Relaxed structures from a DFT study of BF3 adsorbed on a free monolayer of MoS2, with one top S in 16 missing

They can include metastable forms and reference structures, such as a clean host or a free molecule. Learned potentials proposed many of the starting structures, and made any amorphous part.

A slab (BF3Mo16S31), relaxed in r2SCAN+rVV10 with the first atom held:
51
Lattice="12.6927 0 0 -6.3464 10.9922 0 0 0 20" pbc="T T F"
S 1.587 0.916 5.052
S 11.073 0.915 5.05
S -3.195 9.198 5.049
S 6.329 9.175 4.997
S 4.748 0.935 5.101
S 7.912 0.934 5.101
S -0.016 3.679 5.076
S 3.168 3.675 5.091
S 6.33 3.676 5.102
S 9.493 3.675 5.091
S -1.604 6.429 5.076
S 1.573 6.429 5.077
S 4.767 6.423 5.052
S 7.893 6.422 5.051
S -0.016 9.188 5.091
S 3.164 9.198 5.052
Mo -0.019 1.818 6.606
Mo 3.155 1.839 6.645
Mo 9.508 1.837 6.644
Mo -1.607 4.593 6.633
Mo 1.575 4.593 6.634
Mo 4.751 4.607 6.646
Mo 7.91 4.607 6.645
Mo -0.016 7.349 6.633
Mo -3.217 7.36 6.605
Mo 3.185 7.36 6.608
Mo 6.331 7.4 6.568
Mo -4.824 10.06 6.564
Mo -1.615 10.093 6.644
Mo 1.583 10.093 6.645
Mo 4.793 10.064 6.567
Mo 6.33 1.848 6.662
S 1.524 0.86 8.154
S 4.733 0.925 8.21
S 7.928 0.926 8.209
S 11.134 0.86 8.16
S -0.017 3.657 8.173
S 3.154 3.683 8.199
S 6.331 3.693 8.21
S 9.507 3.683 8.197
S -1.623 6.44 8.172
S 1.59 6.439 8.173
S 4.784 6.506 8.163
S 7.878 6.506 8.162
S -3.276 9.171 8.16
S -0.017 9.172 8.197
S 3.245 9.173 8.162
F 6.584 9.699 10.326
B -5.499 10.715 10.899
F 0.164 0.796 11.223
F -4.227 10.624 11.208

A slab (BF3Mo16S31), relaxed in r2SCAN+rVV10 with the first atom held:
51
Lattice="12.6927 0 0 -6.3464 10.9922 0 0 0 20" pbc="T T F"
S 1.587 0.916 5.052
S 6.333 9.178 5.005
S 4.75 0.936 5.101
S 7.918 0.936 5.1
S 11.078 0.916 5.054
S -0.014 3.679 5.078
S 3.169 3.678 5.089
S 6.334 3.679 5.101
S 9.496 3.677 5.092
S -1.602 6.431 5.078
S 1.575 6.432 5.078
S 4.77 6.426 5.054
S 7.896 6.425 5.054
S -3.196 9.199 5.051
S -0.013 9.188 5.09
S 3.168 9.201 5.054
Mo -0.013 1.819 6.609
Mo 3.15 1.842 6.643
Mo 9.512 1.839 6.645
Mo -1.605 4.596 6.635
Mo 1.578 4.596 6.633
Mo 4.753 4.607 6.645
Mo 7.912 4.608 6.647
Mo -3.214 7.362 6.608
Mo -0.014 7.352 6.635
Mo 3.187 7.362 6.609
Mo 6.333 7.401 6.572
Mo -4.82 10.067 6.571
Mo -1.613 10.09 6.643
Mo 1.584 10.096 6.645
Mo 4.794 10.067 6.572
Mo 6.338 1.852 6.659
S 1.528 0.863 8.165
S 4.736 0.928 8.192
S 7.932 0.928 8.21
S 11.139 0.863 8.164
S -0.013 3.66 8.174
S 3.154 3.686 8.198
S 6.333 3.694 8.211
S 9.51 3.684 8.199
S -1.62 6.441 8.174
S 1.592 6.441 8.174
S 4.784 6.505 8.164
S 7.881 6.506 8.165
S -3.272 9.173 8.163
S -0.014 9.174 8.2
S 3.243 9.174 8.164
B 4.724 0.901 11.105
F 6.032 1.028 11.15
F 3.959 1.97 11.149
F -2.167 10.696 11.123
